Relaxed surfaces of Ag2ZnC4N4S4 (C2/c)

Miller indices refer to the conventional cell with roughly a = 19.7 Å, b = 7.7 Å, c = 7.8 Å, beta = 96.6°. A slab's termination, or an adsorbate's site, needn't be the most stable one. Unless it was free, the lattice is the bulk crystal's, which may come from another functional.

A (001) slab (8 Ag, 16 C, 16 N, 16 S and 4 Zn atoms), relaxed in r2SCAN:
60
Lattice="7.7839 0 0 3.8919 9.8504 0 0 0 30.6313" pbc="T T F"
S 8.591 3.204 7.174
C 7.285 2.358 7.638
N 6.342 1.728 7.939
S 6.842 6.735 8.515
C 7.505 8.217 8.771
N 7.982 9.273 8.885
Ag 8.555 4.855 9.092
Zn 5.184 0.992 9.296
N 4.082 2.491 9.905
C 3.659 3.564 10.067
Ag 5.009 6.644 10.192
S 3.046 5.062 10.356
N 6.442 0.233 10.611
S 7.062 3.829 11.081
C 11.193 9.444 11.071
C 8.273 2.897 11.659
S 4.615 8.591 11.779
N 1.358 2.221 12.048
S 8.643 7.302 12.344
C 8.041 8.79 12.688
N 3.715 0.002 12.887
Ag 6.935 5.52 13.037
Zn 2.593 1.516 13.384
Ag 3.06 7.401 13.606
N 3.697 3.047 13.866
C 4.134 4.114 14.027
S 4.743 5.608 14.329
N 1.367 0.802 14.727
S 8.471 4.404 14.968
C 0.508 0.109 15.107
C 7.276 3.439 15.524
S 10.989 8.993 15.664
N 6.417 2.745 15.904
S 6.933 7.79 16.303
C 7.542 9.284 16.604
N 4.086 0.501 16.765
Ag 8.616 5.997 17.025
Zn 5.191 2.031 17.248
Ag 4.741 7.878 17.594
N 4.069 3.546 17.745
C 3.635 4.608 17.943
S 3.033 6.096 18.287
N 6.426 1.326 18.583
S 7.061 4.807 18.852
C 7.294 0.65 18.972
C 8.267 3.954 19.56
S 4.613 9.569 19.551
N 1.342 3.314 20.02
S 8.63 8.336 20.275
Ag 6.667 6.754 20.439
C 8.017 9.834 20.564
N 3.701 1.056 20.727
Zn 2.6 2.556 21.335
Ag 10.905 8.543 21.54
N 3.694 4.125 21.746
C 4.171 5.181 21.86
S 4.834 6.663 22.116
N 1.442 1.819 22.692
C 0.499 1.189 22.993
S 6.977 0.344 23.457

A (11-1) slab (8 Ag, 16 C, 16 N, 16 S and 4 Zn atoms), relaxed in r2SCAN:
60
Lattice="10.5914 0 0 3.6851 10.508 0 0 0 27.3742" pbc="T T F"
S 4.975 0.886 7.162
C 3.716 1.139 8.16
S 11.016 7.953 8.585
N 2.782 1.331 8.838
Ag 10.266 10.436 8.761
C 12.474 8.12 9.302
S 5.203 3.732 9.818
N 2.921 8.24 9.824
Zn 1.745 1.917 10.345
N 10.54 1.135 10.374
C 9.404 0.958 10.558
N 11.93 3.838 10.594
C 4.681 5.005 10.674
S 7.818 0.703 10.891
S 8.46 9.392 10.89
Ag 9.997 7.481 11.117
C 6.914 8.918 11.186
C 11.667 4.713 11.317
N 4.291 5.926 11.289
N 5.798 8.635 11.342
Zn 4.017 7.83 11.393
Ag 6.647 2.838 11.722
N 2.835 1.586 11.944
S 11.345 5.911 12.396
C 3.786 1.65 12.619
S 7.647 5.021 12.726
N 13.583 8.541 12.888
Ag 9.451 9.675 13.246
S 5.117 1.718 13.566
C 12.73 8.865 13.611
S 10.37 2.063 13.808
C 6.443 5.424 13.763
Ag 9.721 4.613 14.128
N 5.589 5.748 14.486
S 11.525 9.267 14.648
C 1.11 2.13 14.756
S 7.827 8.377 14.978
N 2.061 2.194 15.431
Ag 8.84 0.943 15.652
N 2.783 5.654 16.033
Zn 4.564 6.459 15.981
N 4.29 8.362 16.085
C 7.506 9.576 16.057
C 12.259 5.37 16.188
Ag 9.175 6.808 16.257
S 7.669 3.078 16.483
S 10.712 4.896 16.484
C 3.9 9.284 16.7
C 6.084 2.823 16.816
N 7.242 10.451 16.78
Zn 3.151 1.864 17.03
N 4.947 2.646 17.001
N 5.66 6.048 17.55
S 10.285 0.048 17.556
C 6.698 6.169 18.072
N 2.114 2.45 18.536
Ag 8.906 3.852 18.613
S 8.157 6.335 18.79
C 1.18 2.642 19.214
S 10.512 2.894 20.212

A (110) slab (8 Ag, 16 C, 16 N, 16 S and 4 Zn atoms), relaxed in r2SCAN:
60
Lattice="7.9629 0 0 -1.0971 10.5344 0 0 0 28.6009" pbc="T T F"
S 6.173 10.398 7.433
S 2.022 9.785 7.668
C 6.051 8.902 8.065
C 2.599 8.382 8.295
S 2.296 2.778 8.396
N 5.959 7.826 8.521
Ag 4.806 0.773 8.645
N 3.016 7.367 8.697
Ag 1.237 0.599 9.095
C 1.896 3.887 9.521
Zn 4.69 6.758 9.561
N 5.12 4.887 9.709
C 5.534 3.807 9.831
S 6.213 2.315 9.967
N 1.629 4.72 10.297
N 0.267 7.487 11.301
N 4.507 7.665 11.286
C -0.089 8.596 11.288
S -0.651 10.139 11.292
Zn 0.944 5.722 11.805
C 4.096 8.482 12.009
Ag 5.165 1.389 12.107
N -0.365 4.509 12.623
S 2.946 2.648 12.697
S 3.487 9.609 13.031
C 7.336 3.513 13.176
N 2.134 6.118 13.307
Ag 1.202 0.801 13.405
S 6.946 2.123 13.942
C 3.355 3.105 14.214
C 2.414 6.461 14.387
S 6.786 7.442 14.659
Ag 4.567 8.764 15.196
N 3.634 3.448 15.294
C 6.396 6.052 15.425
S 1.185 10.491 15.57
S 2.823 6.918 15.904
N 6.133 5.057 15.978
Ag 0.604 8.177 16.494
C 1.673 1.084 16.592
Zn 4.825 3.844 16.796
C 5.858 0.97 17.313
N 1.262 1.901 17.315
N 5.502 2.079 17.3
S 5.322 9.961 17.309
N 4.14 4.845 18.304
S -0.444 7.25 18.634
C 0.234 5.759 18.77
N 0.648 4.679 18.892
Zn 1.079 2.808 19.04
C 3.873 5.678 19.079
Ag 4.532 8.967 19.506
N 2.753 2.199 19.904
Ag 0.963 8.793 19.956
N 7.773 1.74 20.08
S 3.473 6.787 20.205
C 3.17 1.183 20.306
C 7.681 0.663 20.536
S 2.65 10.316 20.933
S 6.462 9.702 21.168

A (101) slab (12 Ag, 24 C, 24 N, 24 S and 6 Zn atoms), relaxed in r2SCAN with the first 42 atoms held:
90
Lattice="7.7839 0 0 0 22.0562 0 0 0 27.2579" pbc="T T F"
Ag 0.75 4.548 11.622
N 6.418 8.042 11.594
C 0.496 10.818 11.555
Ag 3.142 15.576 11.622
N 5.258 19.07 11.594
C 3.396 21.846 11.555
Ag 4.642 2.759 12.101
N 1.366 10.293 12.13
Ag 7.033 13.787 12.101
N 2.526 21.321 12.13
C 7.288 7.517 12.168
C 4.388 18.546 12.168
S 0.721 6.798 12.99
S 3.171 17.826 12.99
S 6.936 3.228 13.127
S 4.74 14.257 13.127
C 7.53 1.715 13.347
C 4.146 12.743 13.347
N 0.179 0.654 13.55
Zn 2.602 10.084 13.629
N 3.713 11.682 13.55
Zn 1.29 21.112 13.629
N 3.713 8.487 13.708
N 0.179 19.515 13.708
C 4.146 7.425 13.911
C 7.53 18.453 13.911
S 4.74 5.912 14.131
S 6.936 16.94 14.131
S 3.171 2.343 14.268
S 0.721 13.371 14.268
C 4.388 1.623 15.09
N 1.366 9.876 15.128
C 7.288 12.651 15.09
N 2.526 20.904 15.128
Ag 7.033 6.381 15.157
Ag 4.642 17.409 15.157
Ag 3.142 4.593 15.635
Ag 0.75 15.621 15.635
N 5.258 1.098 15.664
C 0.496 9.351 15.702
N 6.418 12.127 15.664
C 3.396 20.379 15.702
S 7.749 10.131 6.833
S 3.927 21.159 6.833
C 6.814 9.255 7.841
C 4.861 20.284 7.841
N 6.14 8.598 8.537
N 5.536 19.626 8.537
Ag 2.877 0.434 8.575
Ag 1.015 11.462 8.575
S 0.847 1.422 9.581
S 3.045 12.45 9.581
C 3.605 10.978 10.009
C 0.287 22.006 10.009
N 4.056 6.691 10.238
Zn 5.111 8.35 10.164
N 7.62 17.719 10.238
Zn 6.565 19.378 10.164
N 4.019 9.934 10.334
N 7.657 20.962 10.334
C 3.592 5.634 10.395
C 0.3 16.662 10.395
S 2.968 4.118 10.548
S 0.924 15.147 10.548
S 4.592 0.529 10.724
S 7.084 11.557 10.724
S 7.084 8.612 16.534
S 4.592 19.64 16.534
S 0.924 5.022 16.71
S 2.968 16.05 16.71
C 0.3 3.506 16.863
N 4.019 10.235 16.923
C 3.592 14.534 16.863
N 7.657 21.263 16.923
N 7.62 2.45 17.02
N 4.056 13.478 17.02
Zn 6.565 0.79 17.094
Zn 5.111 11.818 17.094
C 3.605 9.191 17.249
C 0.287 20.219 17.249
S 3.045 7.719 17.677
S 0.847 18.747 17.677
N 5.536 0.543 18.721
Ag 1.015 8.707 18.682
N 6.14 11.571 18.721
Ag 2.877 19.735 18.682
C 6.814 10.913 19.417
C 4.861 21.941 19.417
S 7.749 10.037 20.425
S 3.927 21.065 20.425

A (100) slab (8 Ag, 16 C, 16 N, 16 S and 4 Zn atoms), relaxed in r2SCAN:
60
Lattice="7.7839 0 0 0 7.9629 0 0 0 32.1701" pbc="T T F"
S 3.343 1.018 7.161
S 4.441 4.999 7.161
Ag 6.272 3.472 7.696
Ag 1.512 7.453 7.696
S 7.407 1.45 8.394
S 0.377 5.432 8.394
C 3.871 0.834 8.694
C 3.913 4.816 8.694
C 0.67 2.096 9.479
C 7.114 6.078 9.479
N 4.264 0.734 9.792
N 3.52 4.716 9.792
N 1.422 2.512 10.267
N 6.362 6.493 10.267
Zn 2.523 3.841 11.201
Zn 5.261 7.822 11.201
N 6.566 0.995 12.098
N 1.218 4.976 12.098
N 3.702 3.186 12.611
N 4.082 7.167 12.611
C 7.398 1.299 12.857
C 0.386 5.281 12.857
C 4.137 2.846 13.637
C 3.647 6.827 13.637
S 0.776 1.737 13.919
S 7.008 5.719 13.919
S 4.717 2.301 15.072
S 3.067 6.282 15.072
Ag 6.995 3.437 15.234
Ag 0.789 7.418 15.234
Ag 3.103 3.022 16.936
Ag 4.681 7.004 16.936
S 6.959 0.177 17.098
S 0.825 4.158 17.098
S 3.116 0.74 18.251
S 4.667 4.722 18.251
C 0.245 3.614 18.533
C 7.539 7.595 18.533
C 4.278 1.178 19.313
C 3.506 5.16 19.313
N 7.593 3.274 19.559
N 0.19 7.255 19.559
N 5.11 1.483 20.072
N 2.674 5.465 20.072
Zn 6.415 2.618 20.969
Zn 1.369 6.6 20.969
N 5.313 3.947 21.903
N 2.47 7.929 21.903
N 7.412 1.743 22.379
N 0.372 5.725 22.379
C 3.222 0.381 22.691
C 4.562 4.363 22.691
C 0.021 1.643 23.476
C 7.763 5.625 23.476
S 4.269 1.027 23.776
S 3.515 5.009 23.776
Ag 2.38 2.987 24.474
Ag 5.404 6.969 24.474
S 0.549 1.46 25.01
S 7.235 5.441 25.01

A (001) slab (12 Ag, 24 C, 24 N, 24 S and 6 Zn atoms), relaxed in r2SCAN with the first 38 atoms held:
90
Lattice="7.7839 0 0 3.8919 9.8504 0 0 0 38.5447" pbc="T T F"
S 4.74 5.627 14.366
N 1.366 0.819 14.661
C 0.496 0.124 15.01
S 8.504 4.391 15.113
S 10.955 9.007 15.518
C 7.288 3.424 15.622
N 6.418 2.728 15.97
S 6.936 7.771 16.266
C 7.53 9.263 16.603
N 4.071 0.476 16.794
Ag 8.534 6 17.197
Zn 5.182 1.995 17.294
Ag 4.642 7.841 17.391
N 4.071 3.515 17.794
C 3.638 4.579 17.985
S 3.044 6.07 18.322
N 6.418 1.263 18.618
C 7.288 0.567 18.966
S 7.063 4.834 19.07
S 4.612 9.451 19.475
C 8.279 3.867 19.578
N 1.366 3.171 19.927
S 8.632 8.215 20.222
C 8.038 9.706 20.56
N 3.713 0.92 20.751
Ag 7.033 6.443 21.153
Zn 2.602 2.439 21.251
Ag 10.925 8.285 21.348
N 3.713 3.958 21.75
C 4.146 5.022 21.941
S 4.74 6.513 22.279
N 1.366 1.706 22.575
C 0.496 1.01 22.923
S 8.504 5.277 23.027
S 7.063 0.044 23.431
C 7.288 4.311 23.535
N 6.418 3.615 23.883
S 6.936 8.658 24.179
S 8.581 3.251 7.206
C 7.261 2.409 7.636
N 6.307 1.783 7.912
S 6.842 6.789 8.414
C 7.491 8.27 8.716
N 7.961 9.325 8.864
Ag 8.5 4.907 9.124
Zn 5.162 1.042 9.278
N 4.071 2.546 9.893
C 3.645 3.618 10.048
Ag 4.955 6.693 10.012
S 3.027 5.116 10.332
N 6.436 0.286 10.578
C 11.197 9.488 11.006
S 7.062 3.906 11.153
C 8.283 2.951 11.668
S 4.637 8.618 11.662
N 1.375 2.263 12.016
S 8.633 7.311 12.305
C 8.05 8.805 12.654
N 3.732 0.021 12.852
Ag 7.019 5.53 13.204
Zn 2.614 1.541 13.341
Ag 3.114 7.383 13.458
N 3.717 3.066 13.845
C 4.147 4.132 14.033
C 3.637 0.302 24.512
N 4.067 1.368 24.699
Ag 8.562 6.901 25.087
Zn 5.17 2.893 25.204
Ag 4.656 8.755 25.341
N 4.052 4.414 25.692
C 3.625 5.479 25.891
S 3.043 6.974 26.24
N 6.409 2.172 26.529
C 7.285 1.483 26.877
S 7.039 5.667 26.882
S 0.722 0.528 27.392
C 8.263 4.797 27.539
N 9.131 4.148 27.967
S 8.648 9.169 28.213
C 4.138 0.816 28.497
Ag 6.721 7.592 28.533
N 3.712 1.889 28.651
Zn 2.622 3.392 29.267
Ag 10.96 9.378 29.421
N 3.715 4.96 29.681
C 4.185 6.015 29.828
S 4.834 7.495 30.131
N 1.476 2.651 30.633
C 8.307 2.025 30.909
S 6.987 1.184 31.339

A (001) slab (8 Ag, 16 C, 16 N, 16 S and 4 Zn atoms), relaxed in r2SCAN+rVV10:
60
Lattice="7.6472 0 0 3.8236 9.8573 0 0 0 29.8653" pbc="T T F"
S 8.46 3.308 7.147
C 7.101 2.52 7.56
N 6.12 1.934 7.828
S 6.608 6.902 8.44
C 7.266 8.387 8.693
N 7.729 9.449 8.808
Ag 8.328 5.064 8.96
Zn 4.989 1.171 9.193
N 3.872 2.646 9.832
C 3.468 3.723 10.01
S 2.884 5.229 10.32
Ag 4.887 6.763 10.257
N 6.294 0.424 10.465
S 6.751 3.934 10.853
C 10.986 9.659 10.931
C 7.998 3.049 11.426
S 4.556 8.84 11.659
N 1.247 2.402 11.802
S 8.477 7.534 12.03
C 7.898 9.026 12.395
N 3.662 0.237 12.612
Ag 6.725 5.796 12.619
Zn 2.529 1.741 13.108
Ag 10.584 7.587 13.42
N 3.651 3.263 13.562
C 4.067 4.334 13.749
S 4.653 5.831 14.084
N 1.315 1.048 14.472
S 8.385 4.654 14.472
C 0.452 0.351 14.84
C 7.195 3.682 15.025
N 6.333 2.985 15.393
S 10.733 9.236 15.394
S 6.818 8.06 15.782
C 7.403 9.557 16.117
N 3.996 0.77 16.304
Ag 8.535 6.303 16.446
Zn 5.119 2.292 16.757
Ag 4.746 8.094 17.246
N 3.986 3.797 17.254
C 3.573 4.864 17.47
S 2.994 6.357 17.836
N 6.4 1.631 18.063
S 6.915 5.05 18.207
C 7.296 0.984 18.44
C 8.132 4.231 18.935
S 0.897 0.099 19.012
N 9.001 3.609 19.4
S 8.587 8.661 19.545
Ag 6.584 7.128 19.608
C 4.179 0.31 19.855
N 3.776 1.388 20.034
Zn 2.658 2.862 20.672
Ag 10.791 8.826 20.905
N 3.742 4.441 21.058
C 4.205 5.504 21.173
S 4.863 6.989 21.426
N 1.527 2.1 22.038
C 8.193 1.513 22.305
S 6.835 0.725 22.718

A (11-1) slab (12 Ag, 24 C, 24 N, 24 S and 6 Zn atoms), relaxed in r2SCAN+rVV10:
90
Lattice="10.5729 0 0 3.7056 10.0713 0 0 0 32.4052" pbc="T T F"
S 4.751 0.637 7.156
S 11.183 7.794 8.09
C 3.509 0.955 8.158
Ag 6.442 0.062 8.839
N 2.589 1.183 8.844
C 12.541 7.93 8.999
S 5.01 3.563 9.717
N 13.499 8.047 9.656
Zn 1.595 1.908 10.313
Ag 9.937 7.466 10.318
N 10.377 1.116 10.394
N 11.75 3.829 10.364
C 9.238 0.963 10.579
C 4.455 4.817 10.578
S 7.651 0.741 10.937
C 11.493 4.757 11.022
S 8.362 9.209 11.095
N 4.046 5.721 11.208
C 6.815 8.683 11.242
Zn 3.89 7.639 11.315
N 5.697 8.375 11.326
Ag 6.533 2.906 11.694
N 2.665 1.741 11.943
S 11.164 6.054 11.97
S 7.453 5.2 12.419
C 3.604 1.884 12.621
N 13.428 8.419 12.771
S 10.161 2.435 13.533
C 6.259 5.625 13.459
C 12.613 8.774 13.524
Ag 9.227 9.563 13.474
S 4.918 2.056 13.58
Ag 9.555 5.005 13.797
N 5.408 5.961 14.181
C 11.477 2.613 14.485
S 11.461 9.202 14.613
S 7.676 8.3 15.131
N 1.849 2.761 15.155
Ag 8.547 1.441 15.327
N 2.578 5.953 15.641
Zn 4.396 6.653 15.681
C 12.01 5.796 15.812
N 4.173 8.587 15.83
C 7.215 9.63 15.962
S 10.416 5.535 16.114
S 7.513 3.55 16.292
C 3.847 9.526 16.444
N 3.184 0.498 16.575
C 5.92 3.289 16.593
Zn 2.961 2.432 16.724
N 4.778 3.132 16.764
Ag 9.383 7.644 17.078
N 5.507 6.324 17.25
S 10.253 0.784 17.274
S 10.174 9.954 17.792
C 6.452 6.472 17.92
N 1.948 3.124 18.225
Ag 8.374 4.08 18.608
S 13.011 7.029 18.825
C 5.316 0.311 18.882
C 11.67 3.46 18.946
S 7.769 6.65 18.872
Ag 12.408 9.593 18.932
N 4.501 0.666 19.635
C 3.752 7.201 19.784
S 10.477 3.885 19.986
S 6.765 3.031 20.435
N 4.692 7.344 20.462
Ag 11.396 6.179 20.711
N 1.66 0.71 21.079
Zn 3.467 1.446 21.09
C 0.541 0.402 21.163
N 3.311 3.363 21.197
S 13.274 9.947 21.31
C 6.437 4.328 21.383
S 10.279 8.344 21.469
C 2.902 4.268 21.827
C 8.691 8.122 21.826
N 6.179 5.256 22.041
N 7.552 7.969 22.012
Ag 7.993 1.619 22.087
Zn 5.761 7.176 22.092
N 4.43 1.038 22.749
S 2.346 5.522 22.688
C 5.388 1.155 23.406
N 4.767 7.902 23.562
Ag 11.488 9.023 23.566
C 3.848 8.13 24.247
S 6.746 1.291 24.315
S 13.179 8.448 25.249

A (100) slab (8 Ag, 16 C, 16 N, 16 S and 4 Zn atoms), relaxed in r2SCAN+rVV10:
60
Lattice="7.6472 0 0 0 7.5288 0 0 0 32.2812" pbc="T T F"
S 3.32 0.734 7.282
S 4.327 4.499 7.282
Ag 6.062 2.818 7.698
Ag 1.585 6.582 7.698
S 7.186 0.795 8.402
S 0.462 4.56 8.402
C 3.812 0.412 8.806
C 3.835 4.176 8.806
C 0.579 1.389 9.523
C 7.069 5.153 9.523
N 4.178 0.213 9.899
N 3.469 3.977 9.899
N 1.338 1.756 10.328
N 6.309 5.52 10.328
Zn 2.478 3.042 11.271
Zn 5.169 6.806 11.271
N 6.484 0.384 12.184
N 1.163 4.149 12.184
N 3.694 2.362 12.633
N 3.954 6.127 12.633
C 7.334 0.66 12.935
C 0.313 4.425 12.935
C 4.103 1.978 13.654
C 3.544 5.743 13.654
S 0.861 1.068 13.994
S 6.786 4.833 13.994
S 4.64 1.373 15.083
S 3.007 5.138 15.083
Ag 6.827 2.622 15.38
Ag 0.82 6.386 15.38
Ag 3.004 2.071 16.902
Ag 4.644 5.835 16.902
S 0.817 3.319 17.198
S 6.831 7.084 17.198
S 4.685 3.624 18.288
S 2.962 7.389 18.288
C 0.279 2.714 18.627
C 7.368 6.479 18.627
C 4.137 0.268 19.347
C 3.511 4.032 19.347
N 7.517 2.33 19.648
N 0.13 6.095 19.648
N 4.987 0.544 20.098
N 2.661 4.308 20.098
Zn 6.302 1.651 21.01
Zn 1.345 5.415 21.01
N 5.162 2.937 21.953
N 2.485 6.701 21.953
N 7.293 0.716 22.383
N 0.355 4.48 22.383
C 4.402 3.304 22.758
C 3.245 7.068 22.758
C 0.012 0.517 23.475
C 7.636 4.281 23.475
S 4.285 0.133 23.879
S 3.362 3.897 23.879
Ag 2.238 1.875 24.584
Ag 5.409 5.639 24.584
S 0.503 0.194 24.999
S 7.144 3.958 24.999

A (20-1) slab (8 Ag, 16 C, 16 N, 16 S and 4 Zn atoms), relaxed in r2SCAN+rVV10 with the first 32 atoms held:
60
Lattice="7.6472 0 0 3.8236 11.5746 0 0 0 30.828" pbc="T T F"
N 7.777 11.399 11.989
N 7.517 7.711 12.485
C 3.541 0.499 12.844
Ag 0.775 2.215 13.137
N 5.127 9.935 13.28
C 4.24 10.671 13.47
S 6.803 4.119 13.554
S 6.833 0.145 13.706
Zn 6.382 8.546 13.825
S 3.01 5.372 13.945
S 2.979 1.398 14.097
C 4.24 6.421 14.181
N 5.127 7.157 14.371
Ag 4.599 3.302 14.514
C 7.365 5.018 14.807
N 7.517 9.38 15.166
N 7.777 5.692 15.662
C 7.93 10.054 16.021
Ag 6.872 0.196 16.314
N 10.168 7.915 16.457
C 3.408 8.651 16.647
S 0.845 2.1 16.731
S 4.638 9.7 16.883
Zn 8.913 6.526 17.002
S 4.638 3.353 17.122
S 8.492 10.953 17.274
C 3.408 4.402 17.358
N 2.521 5.138 17.548
Ag 3.049 1.282 17.691
C 7.93 2.999 17.984
N 7.777 7.361 18.343
N 7.517 3.673 18.839
S 6.779 8.736 7.101
C 7.516 9.708 8.193
Ag 5.656 7.717 8.953
N 8.043 10.419 8.955
N 6.397 0.876 10.245
S 7.996 6.126 10.222
C 7.412 1.448 10.385
Zn 9.02 10.966 10.535
S 1.178 2.225 10.578
S 4.279 7.205 10.83
C 3.26 8.501 10.837
N 10.168 9.398 10.905
C 7.712 7.052 11.539
Ag 2.354 5.493 11.571
C 7.583 8.02 19.289
Ag 5.293 9.579 19.257
N 5.126 5.674 19.923
C 4.387 6.571 19.991
S 3.368 7.867 19.998
S 2.645 1.273 20.25
Zn 6.274 4.107 20.293
C 4.059 2.05 20.443
N 5.074 2.621 20.583
S 7.299 8.946 20.606
N 7.251 4.653 21.873
Ag 9.638 7.355 21.875
C 7.779 5.364 22.635
S 8.516 6.336 23.727

A (001) slab (12 Ag, 24 C, 24 N, 24 S and 6 Zn atoms), relaxed in r2SCAN+rVV10 with the first 38 atoms held:
90
Lattice="7.6472 0 0 3.8236 9.8573 0 0 0 37.3263" pbc="T T F"
S 4.668 5.828 14.152
N 1.303 1.054 14.38
C 0.416 0.369 14.709
S 8.461 4.618 14.661
C 7.231 3.664 15.156
S 10.657 9.272 15.204
N 6.344 2.979 15.486
S 6.803 8.062 15.713
C 7.365 9.557 16.091
N 3.953 0.767 16.311
Ag 8.422 6.338 16.622
Zn 5.089 2.269 16.798
Ag 4.599 8.057 16.974
N 3.953 3.77 17.285
C 3.541 4.837 17.505
S 2.979 6.332 17.882
N 6.344 1.559 18.11
C 7.231 0.873 18.44
S 6.833 5.122 18.391
C 8.063 4.168 18.887
S 4.638 9.776 18.935
N 8.95 3.483 19.216
S 8.492 8.567 19.444
C 4.106 0.204 19.822
N 3.694 1.271 20.042
Ag 6.872 6.842 20.352
Zn 2.558 2.773 20.528
Ag 10.696 8.561 20.705
N 3.694 4.274 21.015
C 4.106 5.341 21.235
S 4.668 6.836 21.613
N 1.303 2.063 21.841
S 8.461 5.627 22.122
C 8.063 1.378 22.17
C 7.231 4.672 22.617
S 6.833 0.423 22.665
N 6.344 3.987 22.947
S 6.803 9.071 23.174
S 8.548 3.348 7.202
C 7.182 2.56 7.586
N 6.195 1.973 7.831
S 6.694 6.941 8.336
C 7.339 8.425 8.631
N 7.797 9.486 8.774
Ag 8.371 5.115 9.009
Zn 5.053 1.204 9.183
N 3.94 2.679 9.818
C 3.539 3.757 10.002
Ag 4.917 6.8 10.072
S 2.959 5.262 10.326
N 6.348 0.457 10.462
S 6.817 4.025 10.932
C 11.054 9.681 10.886
C 8.069 3.106 11.437
S 4.646 8.84 11.55
N 1.324 2.441 11.765
S 8.497 7.528 11.987
C 7.947 9.026 12.372
N 3.72 0.238 12.602
Ag 6.841 5.793 12.822
Zn 2.583 1.744 13.077
Ag 3.039 7.547 13.255
N 3.699 3.259 13.569
C 4.105 4.33 13.781
C 3.542 0.712 23.545
N 3.948 1.782 23.758
Ag 8.432 7.351 24.071
Zn 5.065 3.297 24.249
Ag 4.63 9.105 24.504
N 3.927 4.804 24.725
C 3.524 5.873 24.954
S 2.973 7.371 25.339
N 6.323 2.6 25.561
S 6.825 6.058 25.776
C 7.226 1.935 25.89
S 0.831 1.017 26.394
C 8.064 5.218 26.441
N 8.946 4.585 26.864
S 8.512 9.637 27
C 4.108 1.284 27.325
Ag 6.554 8.099 27.254
N 3.707 2.362 27.508
Zn 2.594 3.837 28.144
Ag 10.747 9.783 28.318
N 3.673 5.412 28.553
C 4.132 6.474 28.695
S 4.777 7.958 28.99
N 1.452 3.069 29.495
C 8.112 2.482 29.74
S 6.746 1.694 30.124

A (110) slab (8 Ag, 16 C, 16 N, 16 S and 4 Zn atoms), relaxed in r2SCAN+rVV10 with the first 32 atoms held:
60
Lattice="7.5288 0 0 -1.3201 10.4902 0 0 0 32.0646" pbc="T T F"
N 1.246 2.149 12.074
N 3.643 4.894 12.869
N -0.121 4.799 13.111
C -0.482 5.907 13.102
S 6.472 7.444 13.1
Zn 0.562 3.06 13.65
C 3.282 5.701 13.628
Ag 3.377 9.123 13.832
S 1.203 10.48 14.321
N 6.885 1.784 14.498
S 2.708 6.828 14.673
C 6.651 0.787 15.061
N 1.767 3.422 15.14
Ag -0.388 8.558 15.275
C 2.886 0.484 15.836
S 4.968 9.887 15.837
C 2.002 3.772 16.229
S 6.129 4.86 16.227
Ag 3.956 6.188 16.789
N 3.121 0.834 16.925
C 5.767 3.469 17.004
S 0.861 7.918 17.392
N 5.532 2.472 17.566
S 2.365 4.266 17.743
Ag 0.192 5.623 18.233
Zn 4.326 1.195 18.415
C 0.286 9.045 18.437
S 4.625 7.302 18.964
C 4.051 8.839 18.963
N 3.69 9.947 18.953
N -0.075 9.852 19.195
N 3.643 2.107 19.991
S 1.007 3.736 7.815
Ag 1.128 1.475 8.594
S -0.789 7.134 8.919
C 2.056 3.954 9.066
C 6.102 5.902 9.768
N 2.795 4.095 9.959
S 2.012 0.069 10.34
N 5.656 5.005 10.375
Ag -0.969 8.707 10.861
Zn 4.27 3.978 11.257
C 1.544 1.287 11.352
N 4.876 2.137 11.527
C 5.197 1.014 11.578
S 4.255 9.909 11.609
N 0.013 2.119 20.538
C -0.309 3.242 20.487
S 6.843 4.837 20.455
C 3.344 2.969 20.713
Zn 0.618 0.278 20.807
Ag 4.537 6.039 21.204
S 2.876 4.187 21.725
N 5.441 9.741 21.69
N 2.093 0.161 22.106
C 4.995 8.844 22.297
C 2.833 0.302 22.999
S 4.357 7.612 23.145
Ag 3.76 2.781 23.471
S 3.882 0.52 24.249

A (110) slab (12 Ag, 24 C, 24 N, 24 S and 6 Zn atoms), relaxed in r2SCAN+rVV10 with the first 34 atoms held:
90
Lattice="7.5288 0 0 -1.3201 10.4902 0 0 0 39.1858" pbc="T T F"
C 2.886 0.484 15.836
S 4.968 9.887 15.837
C 2.002 3.772 16.229
S 6.129 4.86 16.227
Ag 3.956 6.188 16.789
N 3.121 0.834 16.925
C 5.767 3.469 17.004
S 0.861 7.918 17.392
N 5.532 2.472 17.566
S 2.365 4.266 17.743
Ag 0.192 5.623 18.233
Zn 4.326 1.195 18.415
C 0.286 9.045 18.437
S 4.625 7.302 18.964
C 4.051 8.839 18.963
N 3.69 9.947 18.953
N -0.075 9.852 19.195
N 3.643 2.107 19.991
N -0.121 2.012 20.232
C 7.047 3.119 20.223
S 6.472 4.657 20.221
C 3.282 2.913 20.749
Zn 0.562 0.273 20.771
Ag 3.377 6.336 20.953
S 1.203 7.693 21.442
N 5.565 9.487 21.62
S 2.708 4.041 21.794
C 5.331 8.49 22.182
N 1.767 0.634 22.261
Ag -0.388 5.771 22.397
S 4.968 7.099 22.958
C 1.566 8.187 22.957
S 6.129 2.072 23.348
C 2.002 0.985 23.35
S 1.042 3.663 7.788
Ag 1.103 1.429 8.649
C 2.112 3.891 9.018
S -0.576 7.128 9.056
C 6.248 5.861 9.791
N 2.869 4.041 9.895
N 5.756 4.937 10.315
S 1.969 0.032 10.407
Ag -1.018 8.678 10.991
Zn 4.349 3.929 11.181
C 1.556 1.274 11.412
N 4.913 2.081 11.487
C 5.19 0.947 11.561
S 4.184 9.83 11.62
N 1.299 2.144 12.141
N 3.755 4.882 12.788
N -0.121 4.813 13.093
C -0.548 5.898 13.119
S 6.311 7.389 13.212
C 3.343 5.655 13.558
Zn 0.53 3.083 13.673
Ag 3.377 9.073 13.904
S 1.204 10.458 14.331
N 6.837 1.758 14.425
S 2.714 6.73 14.631
C 6.619 0.77 15.011
N 1.754 3.415 15.145
Ag -0.374 8.551 15.28
Ag 3.942 3.407 23.906
N 1.814 8.544 24.041
C 5.798 0.699 24.175
S 0.854 5.229 24.555
N 4.26 10.2 24.761
S 2.364 1.5 24.855
Ag 0.192 2.886 25.282
Zn 3.038 8.876 25.513
C 0.225 6.304 25.628
S 4.786 4.57 25.974
C 4.116 6.061 26.066
N 3.689 7.145 26.093
N -0.186 7.077 26.398
N 2.269 9.815 27.045
C 7.227 0.521 27.625
S 6.913 2.129 27.565
N 6.184 9.878 27.699
C 3.332 0.195 27.774
Zn -0.78 8.029 28.005
Ag 4.587 3.281 28.194
S 2.919 1.436 28.779
N 5.342 7.022 28.871
N 0.7 7.917 29.291
C 4.85 6.098 29.395
S 4.145 4.83 30.13
C 1.456 8.068 30.167
Ag 3.786 0.04 30.537
S 2.527 8.296 31.397
